Relaxed structures: Immm Na2PtO2(010) on P42/mnm SnO2(100)

1 cell of Na2PtO2(010) on 2 of SnO2(100), with [100] along [001]; the film is strained by +2.2% and +1.6% in the plane and −0.8% along its normal. The learned potential PET-MAD placed the film on the substrate, for up to three pairs of terminations. DFT then relaxed up to 6 Å on each side of the interface, with the rest of the substrate held and the rest of the film rigid, and the same atoms of each slab alone.

The interface (16 Na, 48 O, 8 Pt and 16 Sn atoms), relaxed in r2SCAN+rVV10:
88
Lattice="3.2048 0 0 0 9.5039 0 0 0 50.4" pbc="T T F"
O 3.204 1.725 7.049
O 3.204 6.477 7.049
Sn 1.601 2.321 8.083
Sn 1.601 7.073 8.083
O 0 3.425 8.942
O 0 8.177 8.942
O 1.601 0.973 9.6
O 1.601 5.725 9.6
Sn 3.203 0.005 10.485
Sn 3.203 4.757 10.485
O 1.601 3.822 11.392
O 1.601 8.574 11.392
O 0 1.451 11.944
O 0 6.203 11.944
Sn 1.602 2.376 12.857
Sn 1.602 7.128 12.857
O 0 3.3 13.78
O 0 8.052 13.78
O 1.602 0.923 14.309
O 1.602 5.676 14.309
Sn 0 0 15.233
Sn 0 4.752 15.233
O 1.602 3.828 16.156
O 1.602 8.58 16.156
O 0 1.452 16.685
O 0 6.204 16.685
Sn 1.602 2.376 17.608
Sn 1.602 7.128 17.608
O 0 3.3 18.532
O 0 8.052 18.532
O 1.602 0.923 19.061
O 1.602 5.676 19.061
Sn 0 0 19.985
Sn 0 4.752 19.985
O 1.602 8.598 20.847
O 1.602 3.811 20.968
O 0 6.225 21.382
O 3.204 1.431 21.5
Sn 1.602 7.179 22.28
Sn 1.602 2.318 22.439
O 0 8.116 23.127
O 3.204 3.257 23.432
O 1.602 5.692 23.672
O 1.602 0.946 23.978
Sn 0 4.85 24.65
Sn 3.204 9.327 24.811
O 1.601 8.187 25.436
O 1.603 4.606 25.954
O 3.203 1.018 26.597
Na 1.597 2.881 27.41
Na 1.603 6.766 27.378
Pt 1.6 0.122 27.599
O 3.203 8.654 28.396
O 1.6 5.683 29.674
Na 3.202 1.198 29.802
O 1.6 3.077 29.813
Pt 3.202 4.374 29.76
Na 3.203 7.311 30.044
O 3.202 0.803 32.101
Na 1.6 2.552 32.077
Na 1.6 5.9 32.093
O 3.202 7.696 32.222
Pt 1.6 9.005 32.18
Na 3.202 1.149 34.378
O 1.602 2.913 34.38
Pt 3.202 4.205 34.379
O 1.599 5.496 34.378
Na 3.204 7.261 34.38
O 3.201 0.745 36.628
Na 1.601 2.509 36.63
Na 1.599 5.901 36.628
O 3.204 7.665 36.63
Pt 1.6 8.957 36.63
Na 3.202 1.149 38.879
O 1.602 2.913 38.881
Pt 3.202 4.205 38.88
O 1.599 5.496 38.879
Na 3.204 7.261 38.881
O 3.2 0.752 41.149
Na 1.604 2.553 41.112
Na 1.594 5.855 41.112
O 3.202 7.652 41.15
Pt 1.598 8.953 41.184
Pt 3.202 4.202 43.33
Na 3.204 7.07 43.349
Na 3.204 1.337 43.351
O 1.602 2.917 43.366
O 1.599 5.489 43.371

The strained slab of Immm Na2PtO2(010) alone (16 Na, 16 O and 8 Pt atoms), relaxed in r2SCAN+rVV10:
40
Lattice="3.2048 0 0 0 9.5039 0 0 0 28.8" pbc="T T F"
O 3.203 0.77 6.543
Na 1.601 2.293 6.531
Na 1.601 6.155 6.529
O 3.203 7.677 6.543
Pt 1.6 8.976 6.576
O 1.599 2.923 8.716
Pt 3.202 4.222 8.673
O 1.599 5.522 8.713
Na 3.2 1.097 8.774
Na 3.203 7.349 8.774
O 3.204 0.774 11.03
Na 1.603 2.523 10.999
Na 1.602 5.919 10.998
O 3.204 7.668 11.032
Pt 1.602 8.973 11.041
Na 0.001 1.164 13.263
O 1.605 2.929 13.265
Pt 0.001 4.22 13.265
O 1.603 5.512 13.263
Na 0.002 7.276 13.265
O 0 0.76 15.514
Na 1.605 2.524 15.516
Na 1.603 5.916 15.514
O 0.003 7.681 15.516
Pt 1.604 8.972 15.515
Na 0.001 1.164 17.764
O 1.605 2.929 17.766
Pt 0.001 4.22 17.765
O 1.603 5.512 17.764
Na 0.002 7.276 17.766
O 3.203 0.768 20.034
Na 1.607 2.568 19.997
Na 1.598 5.871 19.997
O 0 7.667 20.035
Pt 1.602 8.969 20.07
Na 0.003 1.352 22.236
Pt 0.001 4.218 22.215
Na 0.003 7.085 22.234
O 1.605 2.933 22.251
O 1.602 5.504 22.256
